Relaxed point defects in Ni31Si12 (P321)

Each is one defect in a periodic cell, named by the atoms that it adds and removes. Nearby atoms may have rearranged, and its site needn't be the most stable one. Unless it was free, the lattice is the bulk crystal's, which may come from another functional.

One interstitial Be atom (BeNi62Si24), relaxed in PBEsol with the lattice free:
87
Lattice="3.291 5.7002 0 0 -11.4003 0 0 22.8007 -24.5209" pbc="T T T"
Ni 3.279 17.108 -24.511
Ni 3.279 20.908 -23.731
Ni 1.4 13.167 -23.365
Ni 1.049 17.451 -23.365
Ni 0.805 20.706 -23.365
Ni 1.989 15.262 -22.172
Ni 2.325 19.149 -22.172
Ni 2.232 22.614 -22.172
Si 3.279 17.108 -22.039
Si 3.279 24.708 -21.812
Si 3.279 20.908 -21.209
Ni 0.847 9.497 -20.869
Ni 1.213 13.107 -20.869
Ni 1.194 17.32 -20.869
Ni 3.279 17.108 -19.68
Ni 1.675 15.21 -19.632
Ni 2.436 19.446 -19.632
Ni 2.433 22.369 -19.632
Ni 3.279 13.308 -19.322
Si 1.049 9.585 -18.46
Si 1.036 13.239 -18.46
Si 1.17 17.1 -18.46
Ni 3.279 20.908 -17.561
Ni 2.398 11.811 -17.301
Ni 2.423 14.82 -17.301
Ni 3.279 17.108 -17.345
Ni 1.725 18.994 -17.301
Ni 1.146 5.498 -16.036
Ni 1.235 9.666 -16.036
Ni 0.873 13.359 -16.036
Si 3.279 13.308 -15.823
Si 3.279 17.108 -15.132
Si 3.279 9.508 -15.041
Ni 1.973 7.483 -14.689
Ni 2.178 11.651 -14.689
Ni 2.394 15.09 -14.688
Be 3.279 13.308 -13.551
Ni 0.878 5.375 -13.451
Ni 1.476 9.496 -13.451
Ni 0.9 13.653 -13.451
Ni 3.279 17.108 -12.916
Si 2.141 7.622 -12.276
Si 2.214 11.436 -12.276
Si 2.19 15.166 -12.276
Ni 3.279 9.508 -11.458
Ni 3.279 13.308 -11.394
Ni 0.889 1.523 -11.057
Ni 1.516 5.731 -11.057
Ni 0.849 9.87 -11.057
Ni 2.024 3.625 -9.89
Ni 2.103 7.836 -9.89
Ni 2.419 11.362 -9.89
Si 3.279 5.708 -9.56
Si 3.279 13.308 -9.085
Si 3.279 9.508 -8.943
Ni 0.879 -1.83 -8.523
Ni 1.134 1.699 -8.523
Ni 1.241 5.855 -8.523
Ni 1.666 3.774 -7.294
Ni 2.41 8.071 -7.294
Ni 2.469 10.978 -7.294
Ni 3.279 5.708 -7.235
Ni 3.279 1.908 -6.828
Si 1.06 -1.783 -6.083
Si 1.003 1.831 -6.083
Si 1.192 5.675 -6.083
Ni 3.279 9.508 -5.219
Ni 1.717 -3.799 -4.932
Ni 2.409 0.414 -4.932
Ni 2.42 3.408 -4.932
Ni 3.279 5.708 -4.88
Ni 1.192 -5.898 -3.687
Ni 1.209 -1.696 -3.687
Ni 0.853 1.918 -3.687
Si 3.279 1.908 -3.385
Si 3.279 -1.892 -2.737
Si 3.279 5.708 -2.508
Ni 1.984 -3.838 -2.392
Ni 2.241 0.202 -2.392
Ni 2.32 3.659 -2.392
Ni 1.069 -6.027 -1.19
Ni 1.383 -1.739 -1.19
Ni 0.803 2.089 -1.19
Ni 3.279 1.908 -0.837
Si 2.12 -3.692 -0.024
Si 2.3 0.011 -0.024
Si 2.125 3.704 -0.024
